Relaxed crystal structures

CaPt5As (R-3), relaxed in r2SCAN:
{"group": "R-3", "cell": {"a": 5.295, "c": 30.023}, "sites": [["Ca", "3a", 0, 0, 0], ["Ca", "3b", 0, 0, 0.5], ["Pt", "6c", 0, 0, 0.1657], ["Pt", "6c", 0, 0, 0.3173], ["Pt", "18f", 0.0014, 0.4257, 0.5754], ["As", "6c", 0, 0, 0.3962]]}

TbPtAs (P63/mmc), relaxed in r2SCAN:
{"group": "P6_3/mmc", "cell": {"a": 4.272, "c": 15.351}, "sites": [["Tb", "2a", 0, 0, 0], ["Tb", "2b", 0, 0, 0.25], ["Pt", "4f", "1/3", "2/3", 0.1344], ["As", "4f", "1/3", "2/3", 0.6171]]}

RbPtAs (P21/c), relaxed in r2SCAN:
{"group": "P2_1/c", "cell": {"a": 7.052, "b": 6.852, "c": 7.762, "beta": 116.12}, "sites": [["Rb", "4e", 0.1635, 0.131, 0.3749], ["Pt", "4e", 0.4332, 0.6195, 0.3338], ["As", "4e", 0.3121, 0.6431, 0.5814]]}

RbPtAs (Cmcm), relaxed in r2SCAN:
{"group": "Cmcm", "cell": {"a": 3.724, "b": 13.431, "c": 5.799}, "sites": [["Rb", "4c", 0, 0.3048, 0.25], ["Pt", "4a", 0, 0, 0], ["As", "4c", 0, 0.5759, 0.25]]}

Na2Pt2As (C2/c), relaxed in r2SCAN:
{"group": "C2/c", "cell": {"a": 9.313, "b": 5.783, "c": 7.564, "beta": 100.52}, "sites": [["Na", "8f", 0.1473, 0.1209, 0.1506], ["Pt", "8f", 0.1292, 0.3665, 0.4982], ["As", "4e", 0, 0.5981, 0.25]]}

YPt5As (P4/mmm), relaxed in r2SCAN:
{"group": "P4/mmm", "cell": {"a": 4.074, "c": 7.179}, "sites": [["Y", "1a", 0, 0, 0], ["Pt", "1c", 0.5, 0.5, 0], ["Pt", "4i", 0, 0.5, 0.29], ["As", "1d", 0.5, 0.5, 0.5]]}

ZrPt5As (P4/mmm), relaxed in r2SCAN:
{"group": "P4/mmm", "cell": {"a": 4.027, "c": 7.181}, "sites": [["Zr", "1a", 0, 0, 0], ["Pt", "1c", 0.5, 0.5, 0], ["Pt", "4i", 0, 0.5, 0.2791], ["As", "1d", 0.5, 0.5, 0.5]]}

Pt6As (P4/mmm), relaxed in r2SCAN:
{"group": "P4/mmm", "cell": {"a": 3.909, "c": 7.325}, "sites": [["Pt", "1a", 0, 0, 0], ["Pt", "1c", 0.5, 0.5, 0], ["Pt", "4i", 0, 0.5, 0.2819], ["As", "1d", 0.5, 0.5, 0.5]]}
